Relaxed surfaces of MgSc3Rh4Te4 (P-43m)

Miller indices refer to the conventional cell with roughly a = 6.2 Å. A slab's termination, or an adsorbate's site, needn't be the most stable one. Unless it was free, the lattice is the bulk crystal's, which may come from another functional.

A (110) slab (2 Mg, 8 Rh, 6 Sc and 8 Te atoms), relaxed in RPBE with the first 12 atoms held:
24
Lattice="6.3614 0 0 0 8.9963 0 0 0 21.6826" pbc="T T F"
Te 6.266 2.235 6.087
Te 6.266 6.761 6.087
Rh 1.625 0 6.43
Sc 3.096 2.223 6.363
Sc 3.096 6.773 6.363
Rh 1.562 4.498 6.453
Mg 0 0 8.484
Te 3.181 0 8.484
Rh 4.746 2.284 8.484
Sc 0 4.498 8.484
Te 3.181 4.498 8.484
Rh 4.746 6.712 8.484
Te 0.048 2.245 10.699
Rh 1.622 4.498 10.707
Te 0.048 6.751 10.699
Rh 1.584 0 10.76
Sc 3.22 2.239 10.778
Sc 3.22 6.758 10.778
Sc 6.287 0 12.842
Rh 4.748 2.16 12.76
Mg 6.188 4.498 12.752
Rh 4.748 6.836 12.76
Te 3.089 0 13.145
Te 3.166 4.498 13.082

A (110) slab with H added as an adsorbate (1 H, 2 Mg, 8 Rh, 6 Sc and 8 Te atoms), relaxed in RPBE with the first 12 atoms held:
25
Lattice="6.3614 0 0 0 8.9963 0 0 0 21.6826" pbc="T T F"
Te 6.266 2.235 6.087
Te 6.266 6.761 6.087
Rh 1.625 0 6.43
Sc 3.096 2.223 6.363
Sc 3.096 6.773 6.363
Rh 1.562 4.498 6.453
Mg 0 0 8.484
Te 3.181 0 8.484
Rh 4.746 2.284 8.484
Sc 0 4.498 8.484
Te 3.181 4.498 8.484
Rh 4.746 6.712 8.484
Rh 1.603 0.034 10.749
Te 0.033 2.234 10.692
Rh 1.611 4.446 10.673
Te 0.064 6.746 10.708
Sc 3.211 2.254 10.79
Sc 3.23 6.737 10.769
Rh 4.77 6.806 12.75
Mg 6.288 4.473 12.871
Sc 6.353 8.979 12.911
Rh 4.891 2.088 12.978
Te 3.133 4.492 13.05
Te 3.154 0.021 13.069
H 6.242 2.71 13.776

A (110) slab with H added as an adsorbate (1 H, 2 Mg, 8 Rh, 6 Sc and 8 Te atoms), relaxed in RPBE with the first 12 atoms held:
25
Lattice="6.3614 0 0 0 8.9963 0 0 0 21.6826" pbc="T T F"
Te 3.057 0 6.034
Te 3.133 4.498 6.098
Sc 6.253 0 6.336
Rh 4.694 2.164 6.417
Mg 6.16 4.498 6.416
Rh 4.694 6.833 6.417
Rh 1.615 0 8.414
Te 0 2.249 8.449
Sc 3.181 2.249 8.449
Te 0 6.747 8.449
Sc 3.181 6.747 8.449
Rh 1.615 4.498 8.484
Te 3.199 8.988 10.649
Rh 4.723 2.25 10.704
Sc 0.042 4.494 10.733
Te 3.229 4.5 10.682
Rh 4.719 6.742 10.693
Mg 0 0.007 10.753
Rh 1.625 4.504 12.734
Sc 3.184 2.251 12.84
Sc 3.2 6.745 12.874
Rh 1.775 8.9 12.938
Te 6.339 2.222 13.042
Te 6.355 6.796 12.999
H 3.157 0.306 13.789
